Relaxed structures: Fd-3m NdPt2(100) on Fm-3m TiN(100)

4 cells of NdPt2(100) on 13 of TiN(100), with [01-1] along [015]; the film is strained by −1.4% and −1.4% in the plane and +2.0% along its normal. The learned potential PET-MAD placed the film on the substrate, for up to three pairs of terminations. DFT then relaxed up to 6 Å on each side of the interface, with the rest of the substrate held and the rest of the film rigid, and the same atoms of each slab alone.

The interface (78 N, 24 Nd, 48 Pt and 78 Ti atoms), relaxed in r2SCAN+rVV10:
228
Lattice="-8.9787 -5.9858 0 5.9858 -8.9787 0 0 0 38.4" pbc="T T F"
N -2.991 -11.972 7.273
N 0.001 -11.972 7.273
N -5.984 -8.979 7.273
N -2.992 -8.979 7.273
N 0.001 -8.979 7.273
N 2.994 -8.979 7.273
N -5.984 -5.986 7.273
N -2.991 -5.986 7.273
N 0.001 -5.986 7.273
N 2.994 -5.986 7.273
N -2.991 -2.993 7.273
N 0.001 -2.993 7.273
N 0.001 0 7.273
Ti -1.496 -13.471 7.456
Ti -4.489 -10.478 7.456
Ti -1.496 -10.478 7.456
Ti 1.497 -10.478 7.456
Ti -7.482 -7.485 7.456
Ti -4.489 -7.485 7.456
Ti -1.496 -7.485 7.456
Ti 1.496 -7.485 7.456
Ti 4.489 -7.485 7.456
Ti -4.489 -4.492 7.456
Ti -1.496 -4.492 7.456
Ti 1.496 -4.492 7.456
Ti -1.496 -1.499 7.456
N -1.497 -13.47 9.437
N -4.49 -10.477 9.437
N -1.497 -10.477 9.437
N 1.496 -10.477 9.437
N -7.482 -7.484 9.437
N -4.49 -7.484 9.437
N -1.497 -7.484 9.437
N 1.496 -7.484 9.437
N 4.489 -7.484 9.437
N -4.49 -4.491 9.437
N -1.497 -4.491 9.437
N 1.496 -4.491 9.437
N -1.497 -1.498 9.437
Ti -2.995 -11.974 9.457
Ti -0.002 -11.974 9.457
Ti -5.988 -8.981 9.457
Ti -2.995 -8.981 9.457
Ti -0.002 -8.981 9.457
Ti 2.991 -8.981 9.457
Ti -5.988 -5.988 9.457
Ti -2.995 -5.988 9.457
Ti -0.002 -5.988 9.457
Ti 2.991 -5.988 9.457
Ti -2.995 -2.995 9.457
Ti -0.002 -2.995 9.457
Ti -0.002 -0.002 9.457
Ti -1.499 -13.468 11.537
Ti -4.492 -10.475 11.537
Ti -1.499 -10.475 11.537
Ti 1.494 -10.475 11.537
Ti -7.485 -7.482 11.537
Ti -4.492 -7.482 11.537
Ti -1.499 -7.482 11.537
Ti 1.494 -7.482 11.537
Ti 4.487 -7.482 11.537
Ti -4.492 -4.49 11.537
Ti -1.499 -4.49 11.537
Ti 1.494 -4.49 11.537
Ti -1.499 -1.497 11.537
N -2.993 -11.973 11.566
N 0 -11.973 11.566
N -5.986 -8.98 11.566
N -2.993 -8.98 11.566
N 0 -8.98 11.566
N 2.992 -8.98 11.566
N -5.986 -5.987 11.566
N -2.993 -5.987 11.566
N 0 -5.987 11.566
N 2.992 -5.987 11.566
N -2.993 -2.994 11.566
N 0 -2.994 11.566
N -0.001 -0.001 11.566
N 1.494 -10.477 13.638
N -7.483 -7.48 13.645
N -4.491 -7.485 13.645
N 1.496 -7.481 13.636
N -4.492 -4.493 13.635
N -1.499 -4.49 13.622
N 1.497 -4.487 13.636
Ti -2.99 -14.953 13.668
N -1.501 -13.468 13.653
Ti -2.996 -11.972 13.698
Ti -0.005 -11.977 13.672
N -4.487 -10.475 13.661
N -1.496 -10.478 13.659
Ti -5.98 -8.98 13.676
Ti -2.996 -8.991 13.673
Ti -0.002 -8.981 13.678
Ti 2.992 -8.977 13.676
N -1.496 -7.487 13.65
N 4.487 -7.481 13.657
Ti -5.994 -5.984 13.674
Ti -2.99 -5.996 13.665
Ti 0.006 -5.987 13.662
Ti 2.994 -5.982 13.674
Ti -3.004 -2.993 13.661
Ti -0.006 -2.985 13.665
N -1.5 -1.492 13.65
Ti 1.488 -10.501 15.743
Ti -1.491 -7.501 15.745
Ti 1.504 -7.46 15.741
Ti -4.492 -4.501 15.741
Ti -1.499 -4.489 15.717
Ti 1.493 -4.48 15.743
Ti -1.506 -1.482 15.744
Ti -1.492 -13.472 15.773
N -2.994 -11.972 15.827
N -0.002 -11.981 15.809
Ti -4.496 -10.471 15.78
Ti -1.496 -10.48 15.803
N -5.989 -8.975 15.802
N -2.986 -8.986 15.819
N 0.003 -8.984 15.785
N 2.989 -8.976 15.786
N 5.976 -8.972 15.812
Ti -7.494 -7.462 15.756
Ti -4.482 -7.501 15.757
Ti 4.488 -7.48 15.799
N -5.986 -5.99 15.807
N -2.987 -5.999 15.761
N -0.001 -5.984 15.789
N 2.992 -5.977 15.809
N -2.995 -2.998 15.789
N -0.009 -2.981 15.759
Ti -2.96 -5.992 17.736
Ti -0.04 -2.995 17.735
Ti -2.986 -11.978 17.822
Ti 2.946 -9.005 17.782
Ti -5.997 -8.943 17.829
Ti 0.049 -8.95 17.778
N 1.506 -7.509 17.84
Ti -5.981 -6.001 17.849
Ti -0.004 -5.935 17.849
N -4.423 -4.546 17.815
N -1.498 -4.49 17.848
N 1.426 -4.433 17.829
N -1.519 -1.501 17.844
N -1.518 -13.472 17.857
Ti 0.063 -12.02 17.889
N -4.479 -10.474 17.897
N 1.489 -10.45 17.852
Ti -2.98 -8.983 17.933
Ti 5.975 -8.976 17.933
N -7.475 -7.508 17.922
N -4.498 -7.46 17.908
N -1.472 -7.479 17.856
Ti 2.93 -5.948 17.884
Ti -2.989 -3.047 17.858
N -1.458 -10.496 18.031
N 4.453 -7.465 18.022
Pt -1.053 -7.306 19.986
Pt -1.826 -1.633 19.973
Pt -5.374 -10.433 20.104
Pt -6.403 -4.486 20.211
Pt 1.377 -6.021 20.286
Pt -4.24 -2.902 20.293
Pt -8.546 -6.133 20.449
Pt -3.298 -8.759 20.477
Nd -0.939 -10.428 20.685
Nd 4.019 -7.507 20.681
Nd -3.794 -5.839 20.948
Nd 0.954 -3.08 20.869
Pt 2.462 -9.965 22.049
Pt 0.651 -7.954 22.044
Pt -0.74 -5.641 22.075
Pt -2.126 -3.297 22.071
Pt -2.184 -13.083 22.195
Pt -3.693 -10.842 22.178
Pt -5.278 -8.656 22.217
Pt -6.617 -6.317 22.236
Nd 2.34 -5.303 22.981
Nd -5.223 -3.639 23.003
Nd -2.156 -8.181 23.1
Nd -0.708 -0.776 23.078
Pt 0.477 -9.761 24.02
Pt 2.63 -8.16 24.02
Pt -2.589 -5.177 24.016
Pt -0.286 -3.766 24.015
Pt -4.055 -12.71 24.085
Pt -1.821 -11.198 24.081
Pt -7.069 -8.191 24.112
Pt -4.772 -6.755 24.084
Nd -4.451 -9.723 25.047
Nd 0.078 -6.699 25.03
Nd -7.413 -5.221 25.05
Nd -2.951 -2.248 25.026
Pt 0.058 -11.589 25.989
Pt -1.436 -9.343 25.996
Pt 4.548 -8.596 25.989
Pt -2.935 -7.1 25.989
Pt 3.053 -6.35 25.996
Pt -4.429 -4.853 25.996
Pt 1.555 -4.107 25.989
Pt 0.06 -1.86 25.996
Nd -2.939 -11.96 26.977
Nd 1.55 -8.967 26.977
Nd -5.932 -7.471 26.977
Nd -1.443 -4.478 26.977
Pt -5.573 -10.474 28.026
Pt -3.314 -8.967 28.005
Pt -1.083 -7.481 28.026
Pt -8.566 -5.985 28.026
Pt 1.175 -5.974 28.005
Pt -6.307 -4.477 28.005
Pt -4.076 -2.992 28.026
Pt -1.817 -1.484 28.005
Nd -0.696 -10.467 28.97
Nd 3.793 -7.475 28.97
Nd -3.689 -5.978 28.97
Nd 0.8 -2.985 28.97
Pt -2.209 -13.05 29.966
Pt -3.656 -10.869 29.956
Pt 2.28 -10.057 29.966
Pt -5.202 -8.561 29.966
Pt 0.834 -7.876 29.956
Pt -6.649 -6.38 29.956
Pt -0.713 -5.568 29.966
Pt -2.159 -3.387 29.956
Nd -2.191 -8.225 30.95
Nd 2.298 -5.233 30.95
Nd -5.184 -3.736 30.95
Nd -0.695 -0.743 30.95

The strained slab of Fd-3m NdPt2(100) alone (24 Nd and 48 Pt atoms), relaxed in r2SCAN+rVV10:
72
Lattice="-8.9787 -5.9858 0 5.9858 -8.9787 0 0 0 24" pbc="T T F"
Pt -5.585 -10.485 6.753
Pt -3.279 -8.947 6.753
Pt -1.095 -7.491 6.753
Pt -8.578 -5.995 6.753
Pt 1.211 -5.954 6.753
Pt -6.272 -4.458 6.753
Pt -4.088 -3.002 6.753
Pt -1.782 -1.465 6.753
Nd -0.691 -10.465 7.247
Nd 3.799 -7.472 7.247
Nd -3.684 -5.976 7.247
Nd 0.807 -2.982 7.247
Pt -2.183 -13.088 8.601
Pt -3.686 -10.836 8.599
Pt 2.306 -10.095 8.602
Pt -5.176 -8.599 8.602
Pt 0.803 -7.843 8.6
Pt -6.679 -6.346 8.6
Pt -0.687 -5.606 8.602
Pt -2.19 -3.354 8.599
Nd -2.187 -8.221 9.474
Nd 2.303 -5.228 9.474
Nd -5.18 -3.731 9.474
Nd -0.69 -0.739 9.474
Pt -4.05 -12.704 10.505
Pt -1.822 -11.217 10.506
Pt 0.439 -9.711 10.505
Pt -7.043 -8.215 10.505
Pt 2.667 -8.224 10.506
Pt -4.815 -6.727 10.506
Pt -2.553 -5.222 10.505
Pt -0.326 -3.734 10.505
Nd -4.433 -9.717 11.502
Nd 0.057 -6.724 11.502
Nd -7.426 -5.228 11.502
Nd -2.937 -2.235 11.502
Pt 0.06 -11.591 12.432
Pt -1.435 -9.344 12.439
Pt 4.549 -8.598 12.432
Pt -2.933 -7.101 12.432
Pt 3.054 -6.351 12.439
Pt -4.428 -4.855 12.439
Pt 1.556 -4.108 12.432
Pt 0.062 -1.862 12.439
Nd -2.937 -11.962 13.42
Nd 1.552 -8.969 13.42
Nd -5.93 -7.472 13.42
Nd -1.441 -4.479 13.42
Pt -3.312 -8.968 14.448
Pt 1.177 -5.975 14.448
Pt -6.305 -4.479 14.448
Pt -1.816 -1.486 14.448
Pt -5.571 -10.476 14.469
Pt -1.082 -7.483 14.469
Pt -8.564 -5.986 14.469
Pt -4.075 -2.993 14.469
Nd -0.695 -10.469 15.413
Nd 3.795 -7.476 15.413
Nd -3.688 -5.979 15.413
Nd 0.802 -2.987 15.413
Pt -2.207 -13.052 16.409
Pt -3.654 -10.871 16.399
Pt 2.282 -10.059 16.409
Pt -5.2 -8.562 16.409
Pt 0.835 -7.878 16.399
Pt -6.647 -6.381 16.399
Pt -0.711 -5.569 16.409
Pt -2.158 -3.388 16.399
Nd -2.189 -8.227 17.393
Nd 2.3 -5.234 17.393
Nd -5.182 -3.738 17.393
Nd -0.693 -0.745 17.393

The interface (78 N, 24 Nd, 48 Pt and 78 Ti atoms), relaxed in r2SCAN+rVV10:
228
Lattice="-8.9787 -5.9858 0 5.9858 -8.9787 0 0 0 38.4" pbc="T T F"
N -2.991 -11.972 7.092
N 0.001 -11.972 7.092
N -5.984 -8.979 7.092
N -2.992 -8.979 7.092
N 0.001 -8.979 7.092
N 2.994 -8.979 7.092
N -5.984 -5.986 7.092
N -2.991 -5.986 7.092
N 0.001 -5.986 7.092
N 2.994 -5.986 7.092
N -2.991 -2.993 7.092
N 0.001 -2.993 7.092
N 0.001 0 7.092
Ti -1.496 -13.471 7.275
Ti -4.489 -10.478 7.275
Ti -1.496 -10.478 7.275
Ti 1.497 -10.478 7.275
Ti -7.482 -7.485 7.275
Ti -4.489 -7.485 7.275
Ti -1.496 -7.485 7.275
Ti 1.496 -7.485 7.275
Ti 4.489 -7.485 7.275
Ti -4.489 -4.492 7.275
Ti -1.496 -4.492 7.275
Ti 1.496 -4.492 7.275
Ti -1.496 -1.499 7.275
N -1.497 -13.47 9.256
Ti -2.995 -11.974 9.276
Ti -0.002 -11.974 9.276
N -4.49 -10.477 9.256
N -1.497 -10.477 9.256
N 1.496 -10.477 9.256
Ti -5.988 -8.981 9.276
Ti -2.995 -8.981 9.276
Ti -0.002 -8.981 9.276
Ti 2.991 -8.981 9.276
N -7.482 -7.484 9.256
N -4.49 -7.484 9.256
N -1.497 -7.484 9.256
N 1.496 -7.484 9.256
N 4.489 -7.484 9.256
Ti -5.988 -5.988 9.276
Ti -2.995 -5.988 9.276
Ti -0.002 -5.988 9.276
Ti 2.991 -5.988 9.276
N -4.49 -4.491 9.256
N -1.497 -4.491 9.256
N 1.496 -4.491 9.256
Ti -2.995 -2.995 9.276
Ti -0.002 -2.995 9.276
N -1.497 -1.498 9.256
Ti -0.002 -0.002 9.276
Ti -1.499 -13.468 11.356
N -2.993 -11.973 11.385
N 0 -11.973 11.385
Ti -4.492 -10.475 11.356
Ti -1.499 -10.475 11.356
Ti 1.494 -10.475 11.356
N -5.986 -8.98 11.385
N -2.993 -8.98 11.385
N 0 -8.98 11.385
N 2.992 -8.98 11.385
Ti -7.485 -7.482 11.356
Ti -4.492 -7.482 11.356
Ti -1.499 -7.482 11.356
Ti 1.494 -7.482 11.356
Ti 4.487 -7.482 11.356
N -5.986 -5.987 11.385
N -2.993 -5.987 11.385
N 0 -5.987 11.385
N 2.992 -5.987 11.385
Ti -4.492 -4.49 11.356
Ti -1.499 -4.49 11.356
Ti 1.494 -4.49 11.356
N -2.993 -2.994 11.385
N 0 -2.994 11.385
Ti -1.499 -1.497 11.356
N -0.001 -0.001 11.385
N -1.5 -13.47 13.443
N -4.492 -10.475 13.45
Ti -2.997 -11.972 13.488
Ti 0.001 -11.97 13.492
N -1.499 -10.473 13.463
N 1.492 -10.477 13.481
Ti -5.99 -8.986 13.491
Ti -2.999 -8.977 13.487
Ti -0.004 -8.981 13.489
Ti 2.983 -8.984 13.498
N -7.484 -7.483 13.453
N -4.49 -7.479 13.457
N -1.497 -7.481 13.477
N 1.493 -7.488 13.477
N 4.485 -7.488 13.471
Ti -5.983 -5.984 13.489
Ti -2.99 -5.982 13.493
Ti 0.006 -5.989 13.499
Ti 2.986 -5.985 13.498
N -4.491 -4.488 13.453
N -1.496 -4.49 13.472
N 1.493 -4.492 13.455
Ti -2.999 -2.993 13.507
Ti -0.002 -3 13.499
N -1.5 -1.5 13.461
Ti -0.007 -0.005 13.489
Ti -1.518 -13.472 15.534
N -3.007 -11.978 15.571
N -0.012 -11.971 15.61
Ti -4.489 -10.475 15.551
Ti -1.507 -10.473 15.603
Ti 1.48 -10.464 15.589
N -5.987 -8.979 15.592
N -2.998 -8.977 15.598
N -0.006 -8.983 15.642
N 2.985 -8.989 15.636
Ti -7.488 -7.492 15.551
Ti -4.491 -7.478 15.59
Ti -1.492 -7.484 15.575
Ti 1.491 -7.492 15.643
Ti 4.473 -7.509 15.568
N -5.99 -5.985 15.558
N -2.991 -5.975 15.611
N 0.002 -5.983 15.632
N 2.991 -5.999 15.617
Ti -4.493 -4.488 15.557
Ti -1.489 -4.474 15.616
Ti 1.5 -4.492 15.556
N -2.997 -2.99 15.614
N 0.005 -2.998 15.599
Ti -1.492 -1.504 15.584
N -0.008 -0.009 15.61
Ti -6.036 -5.949 17.507
Ti -3.005 -12.01 17.551
Ti -0.032 -12.041 17.633
Ti -5.964 -9.012 17.613
Ti -3.062 -8.97 17.605
N -1.503 -7.472 17.594
Ti -8.94 -6.027 17.645
Ti -2.99 -5.923 17.621
Ti 3.026 -5.923 17.624
Ti -3.032 -3.01 17.611
Ti 0.046 -2.966 17.613
N -1.497 -13.488 17.674
N -4.488 -10.466 17.719
N 1.491 -10.479 17.689
Ti -0.072 -9.021 17.712
Ti 3.048 -9.037 17.659
N -7.468 -7.453 17.725
N 4.486 -7.489 17.673
Ti 0.018 -5.943 17.652
N -4.514 -4.506 17.728
N 1.521 -4.513 17.672
N -1.572 -10.506 17.76
N -4.516 -7.453 17.773
N 1.512 -7.486 17.821
N -1.485 -1.517 17.751
N -1.482 -4.453 17.858
Pt -1.548 -7.517 19.604
Pt 1.044 -10.611 19.712
Pt 4.788 -7.508 19.737
Pt 1.701 -2.924 19.958
Nd -4.866 -7.011 20.231
Nd -2.205 -10.763 20.296
Nd 1.68 -7.624 20.321
Nd -1.185 -3.632 20.483
Pt -2.251 -13.7 21.615
Pt 0.088 -12.267 21.62
Pt -5.115 -9.479 21.662
Pt 4.581 -9.33 21.67
Pt 1.595 -4.871 21.693
Pt 2.474 -11.067 21.786
Pt -2.778 -8.025 21.814
Pt -0.693 -6.352 21.761
Nd -7.774 -7.686 22.457
Nd 4.221 -6.346 22.533
Nd -0.172 -9.416 22.63
Nd -3.309 -4.957 22.716
Pt -6.219 -5.307 23.464
Pt -3.26 -9.852 23.634
Pt 2.749 -9.087 23.641
Pt -4.723 -7.567 23.64
Pt 1.295 -6.804 23.571
Pt -1.622 -2.285 23.6
Pt -1.689 -12.041 23.673
Pt -0.22 -4.552 23.679
Nd 1.259 -11.654 24.619
Nd 5.734 -8.621 24.579
Nd -1.718 -7.17 24.619
Nd 2.709 -4.114 24.559
Pt -3.616 -11.63 25.541
Pt -1.372 -10.133 25.544
Pt 0.874 -8.637 25.541
Pt -6.609 -7.14 25.541
Pt 3.117 -7.14 25.544
Pt -4.365 -5.644 25.544
Pt -2.119 -4.147 25.541
Pt 0.124 -2.651 25.544
Nd -1.006 -13.114 26.571
Nd 3.483 -10.121 26.571
Nd -3.999 -8.625 26.571
Nd 0.491 -5.632 26.571
Pt 0.514 -10.533 27.542
Pt 5.003 -7.54 27.542
Pt -2.479 -6.043 27.542
Pt 2.01 -3.051 27.542
Pt -0.976 -8.297 27.562
Pt 3.513 -5.304 27.562
Pt -3.969 -3.807 27.562
Pt 0.52 -0.814 27.562
Nd -2.524 -10.846 28.583
Nd 1.966 -7.853 28.583
Nd -5.517 -6.357 28.583
Nd -1.027 -3.364 28.583
Pt -2.076 -13.92 29.526
Pt 0.149 -12.439 29.524
Pt 2.414 -10.927 29.526
Pt -5.069 -9.431 29.526
Pt 4.639 -9.446 29.524
Pt -2.844 -7.95 29.524
Pt -0.579 -6.438 29.526
Pt 1.646 -4.957 29.524
Nd -0.397 -9.178 30.854
Nd 4.092 -6.185 30.854
Nd -3.39 -4.688 30.854
Nd 1.099 -1.695 30.854
Pt -1.924 -11.733 31.131
Pt 2.565 -8.74 31.131
Pt -4.917 -7.243 31.131
Pt -0.428 -4.25 31.131

The strained slab of Fd-3m NdPt2(100) alone (24 Nd and 48 Pt atoms), relaxed in r2SCAN+rVV10:
72
Lattice="-8.9787 -5.9858 0 5.9858 -8.9787 0 0 0 25.6" pbc="T T F"
Nd -4.011 -8.093 6.891
Pt -6.812 -9.185 7.414
Pt -1.256 -8.336 7.553
Pt 0.523 -10.251 7.794
Pt 4.673 -7.36 7.868
Nd 1.814 -7.582 8.136
Nd -2.364 -11.069 8.206
Nd -0.728 -3.293 8.585
Pt -4.918 -9.634 9.242
Nd -6.771 -7.143 9.244
Pt 2.493 -11.027 9.359
Pt 4.801 -9.535 9.443
Pt -0.703 -6.331 9.373
Pt 1.685 -4.875 9.441
Pt -2.23 -13.741 9.509
Pt 0.175 -12.333 9.468
Pt -2.959 -7.762 9.478
Nd -3.451 -4.992 10.125
Nd -0.254 -9.312 10.354
Nd 4.193 -6.379 10.483
Pt 2.744 -9.046 11.289
Pt 1.241 -6.797 11.302
Pt -1.723 -11.935 11.377
Pt -3.23 -9.744 11.354
Pt -4.759 -7.54 11.419
Pt -6.248 -5.203 11.421
Pt -0.277 -4.56 11.387
Pt -1.757 -2.335 11.376
Nd 5.828 -8.861 12.191
Nd 2.585 -3.946 12.2
Nd 1.299 -11.631 12.298
Nd -1.767 -7.069 12.34
Pt -3.631 -11.622 13.29
Pt -1.388 -10.125 13.293
Pt 0.858 -8.629 13.29
Pt -6.624 -7.133 13.29
Pt 3.102 -7.132 13.293
Pt -4.381 -5.636 13.293
Pt -2.135 -4.139 13.29
Pt 0.109 -2.643 13.293
Nd -1.022 -13.106 14.32
Nd 3.468 -10.113 14.32
Nd -4.014 -8.617 14.32
Nd 0.475 -5.624 14.32
Pt 0.498 -10.525 15.29
Pt -0.992 -8.289 15.311
Pt 4.987 -7.532 15.29
Pt -2.495 -6.036 15.29
Pt 3.497 -5.296 15.311
Pt -3.985 -3.799 15.311
Pt 1.994 -3.043 15.29
Pt 0.504 -0.807 15.311
Nd -2.539 -10.838 16.332
Nd 1.95 -7.845 16.332
Nd -5.532 -6.349 16.332
Nd -1.043 -3.356 16.332
Pt -2.091 -13.912 17.275
Pt 0.134 -12.431 17.273
Pt 2.398 -10.92 17.275
Pt -5.084 -9.423 17.275
Pt 4.623 -9.438 17.273
Pt -2.859 -7.942 17.273
Pt -0.595 -6.43 17.275
Pt 1.63 -4.949 17.273
Nd -0.413 -9.17 18.603
Nd 4.076 -6.177 18.603
Nd -3.406 -4.681 18.603
Nd 1.083 -1.688 18.603
Pt -1.94 -11.725 18.88
Pt 2.55 -8.732 18.88
Pt -4.933 -7.235 18.88
Pt -0.443 -4.243 18.88

The interface (78 N, 24 Nd, 48 Pt and 78 Ti atoms), relaxed in r2SCAN+rVV10:
228
Lattice="-8.9787 -5.9858 0 5.9858 -8.9787 0 0 0 38.4" pbc="T T F"
N -2.991 -11.972 7.361
N 0.001 -11.972 7.361
N -5.984 -8.979 7.361
N -2.992 -8.979 7.361
N 0.001 -8.979 7.361
N 2.994 -8.979 7.361
N -5.984 -5.986 7.361
N -2.991 -5.986 7.361
N 0.001 -5.986 7.361
N 2.994 -5.986 7.361
N -2.991 -2.993 7.361
N 0.001 -2.993 7.361
N 0.001 0 7.361
Ti -1.496 -13.471 7.544
Ti -4.489 -10.478 7.544
Ti -1.496 -10.478 7.544
Ti 1.497 -10.478 7.544
Ti -7.482 -7.485 7.544
Ti -4.489 -7.485 7.544
Ti -1.496 -7.485 7.544
Ti 1.496 -7.485 7.544
Ti 4.489 -7.485 7.544
Ti -4.489 -4.492 7.544
Ti -1.496 -4.492 7.544
Ti 1.496 -4.492 7.544
Ti -1.496 -1.499 7.544
N -1.497 -13.47 9.525
Ti -2.995 -11.974 9.545
Ti -0.002 -11.974 9.545
N -4.49 -10.477 9.525
N -1.497 -10.477 9.525
N 1.496 -10.477 9.525
Ti -5.988 -8.981 9.545
Ti -2.995 -8.981 9.545
Ti -0.002 -8.981 9.545
Ti 2.991 -8.981 9.545
N -7.482 -7.484 9.525
N -4.49 -7.484 9.525
N -1.497 -7.484 9.525
N 1.496 -7.484 9.525
N 4.489 -7.484 9.525
Ti -5.988 -5.988 9.545
Ti -2.995 -5.988 9.545
Ti -0.002 -5.988 9.545
Ti 2.991 -5.988 9.545
N -4.49 -4.491 9.525
N -1.497 -4.491 9.525
N 1.496 -4.491 9.525
Ti -2.995 -2.995 9.545
Ti -0.002 -2.995 9.545
N -1.497 -1.498 9.525
Ti -0.002 -0.002 9.545
Ti -1.499 -13.468 11.625
Ti -4.492 -10.475 11.625
Ti -1.499 -10.475 11.625
Ti 1.494 -10.475 11.625
Ti -7.485 -7.482 11.625
Ti -4.492 -7.482 11.625
Ti -1.499 -7.482 11.625
Ti 1.494 -7.482 11.625
Ti 4.487 -7.482 11.625
Ti -4.492 -4.49 11.625
Ti -1.499 -4.49 11.625
Ti 1.494 -4.49 11.625
Ti -1.499 -1.497 11.625
N -2.993 -11.973 11.654
N 0 -11.973 11.654
N -5.986 -8.98 11.654
N -2.993 -8.98 11.654
N 0 -8.98 11.654
N 2.992 -8.98 11.654
N -5.986 -5.987 11.654
N -2.993 -5.987 11.654
N 0 -5.987 11.654
N 2.992 -5.987 11.654
N -2.993 -2.994 11.654
N 0 -2.994 11.654
N -0.001 -0.001 11.654
N -1.494 -13.468 13.746
N -4.494 -10.478 13.742
N -1.493 -10.478 13.738
N 1.498 -10.479 13.733
Ti -0.006 -8.994 13.704
N -7.484 -7.482 13.735
N -4.493 -7.486 13.747
N -1.498 -7.492 13.724
N 1.496 -7.483 13.707
N 4.489 -7.476 13.726
Ti 2.999 -5.973 13.707
N -4.488 -4.494 13.738
N -1.5 -4.493 13.739
N 1.493 -4.489 13.736
N -1.495 -1.496 13.737
Ti -2.998 -11.969 13.789
Ti 0.001 -11.974 13.791
Ti -5.987 -8.983 13.794
Ti -2.992 -8.986 13.789
Ti 2.994 -8.977 13.771
Ti -8.973 -5.984 13.778
Ti -5.987 -5.988 13.788
Ti -3 -5.991 13.776
Ti -0.003 -5.99 13.771
Ti -2.987 -2.999 13.783
Ti -0.007 -2.991 13.783
N 0.013 -8.986 15.788
N 2.994 -8.967 15.811
Ti -7.489 -7.482 15.844
Ti -1.469 -7.541 15.835
Ti 1.496 -7.485 15.806
Ti 4.462 -7.428 15.839
N -0.002 -6.002 15.811
N 2.981 -5.983 15.802
Ti -1.504 -13.454 15.913
N -2.994 -11.959 15.897
N 0.01 -11.97 15.869
Ti -4.52 -10.495 15.879
Ti -1.463 -10.462 15.867
Ti 1.478 -10.441 15.857
N -5.992 -8.987 15.877
N -2.99 -8.999 15.885
N 5.973 -8.96 15.907
Ti -4.477 -7.503 15.915
N -5.984 -5.989 15.918
N -2.98 -6.011 15.913
Ti -4.478 -4.498 15.851
Ti -1.49 -4.5 15.873
Ti 1.518 -4.529 15.865
N -2.988 -2.993 15.895
N -0.006 -2.999 15.89
Ti -1.507 -1.493 15.872
Ti 2.944 -8.85 17.744
Ti 0.033 -6.128 17.744
Ti 0.111 -11.889 17.849
Ti -3.148 -11.966 17.921
Ti -6.101 -9.046 17.865
Ti -2.811 -9.01 17.894
N -7.5 -7.478 17.941
N 1.494 -7.487 17.91
Ti -8.96 -6.01 17.944
Ti -2.961 -3.099 17.94
Ti -0.03 -2.894 17.922
N -1.496 -13.443 18.028
N -1.422 -10.474 18.023
N -4.485 -7.518 18.025
N -1.429 -7.541 17.954
N 4.428 -7.438 17.954
Ti -5.983 -6.002 17.954
Ti -3.006 -5.966 17.966
N -4.47 -4.502 17.959
N -1.452 -4.535 18.043
N -1.533 -1.458 18.035
N -4.543 -10.476 18.055
N 1.525 -10.416 18.063
N 1.469 -4.554 18.069
Ti 0.01 -8.984 18.645
Ti 3 -5.989 18.604
Nd 3.291 -9.985 20.317
Nd -0.094 -4.958 20.31
Nd -1.34 -12.812 20.379
Nd -4.479 -8.269 20.361
Pt -1.785 -9.664 21.029
Pt 0.542 -8.325 21.049
Pt 2.64 -6.636 21.034
Pt -3.962 -11.395 21.064
Pt -7.059 -6.729 21.105
Pt -4.638 -5.34 21.115
Pt -2.625 -3.722 21.181
Pt -0.174 -2.255 21.189
Nd -2.123 -6.886 22.143
Nd 0.874 -11.155 22.194
Nd 5.338 -8.161 22.196
Nd 2.321 -3.857 22.226
Pt -2.065 -11.567 23.094
Pt -3.682 -9.45 23.09
Pt 2.425 -8.57 23.06
Pt -5.184 -7.178 23.101
Pt 0.783 -6.419 23.062
Pt -6.553 -4.868 23.104
Pt -0.683 -4.154 23.144
Pt -2.1 -1.862 23.145
Nd -0.633 -8.997 24.103
Nd 3.855 -6.018 24.117
Nd -3.629 -4.541 24.057
Nd 0.869 -1.505 24.085
Pt -2.503 -13.49 25.039
Pt 1.97 -10.487 25.047
Pt -3.252 -7.515 25.031
Pt -0.259 -12.001 25.076
Pt -5.494 -9.006 25.079
Pt 4.222 -8.998 25.084
Pt -1.011 -6.011 25.078
Pt 1.238 -4.52 25.053
Nd -2.88 -10.499 26.045
Nd 1.61 -7.506 26.045
Nd -5.873 -6.009 26.045
Nd -1.383 -3.016 26.045
Pt 0.12 -10.136 27
Pt -1.386 -7.883 26.988
Pt 4.609 -7.143 27
Pt -2.873 -5.647 27
Pt 3.104 -4.89 26.988
Pt -4.379 -3.394 26.988
Pt 1.616 -2.654 27
Pt 0.111 -0.401 26.988
Nd -1.389 -12.746 28.139
Nd 3.1 -9.753 28.139
Nd -4.382 -8.256 28.139
Nd 0.107 -5.263 28.139
Pt -4.012 -11.252 28.942
Pt -1.745 -9.742 28.945
Pt 0.477 -8.259 28.942
Pt -7.005 -6.763 28.942
Pt 2.744 -6.749 28.945
Pt -4.738 -5.252 28.945
Pt -2.515 -3.77 28.942
Pt -0.248 -2.259 28.945
Nd 0.85 -11.244 30.602
Nd 5.34 -8.252 30.602
Nd -2.142 -6.755 30.602
Nd 2.347 -3.762 30.602
Pt -2.113 -11.651 30.843
Pt -3.659 -9.334 30.837
Pt 2.376 -8.658 30.843
Pt -5.106 -7.161 30.843
Pt 0.83 -6.341 30.837
Pt -6.652 -4.845 30.837
Pt -0.616 -4.168 30.843
Pt -2.162 -1.852 30.837
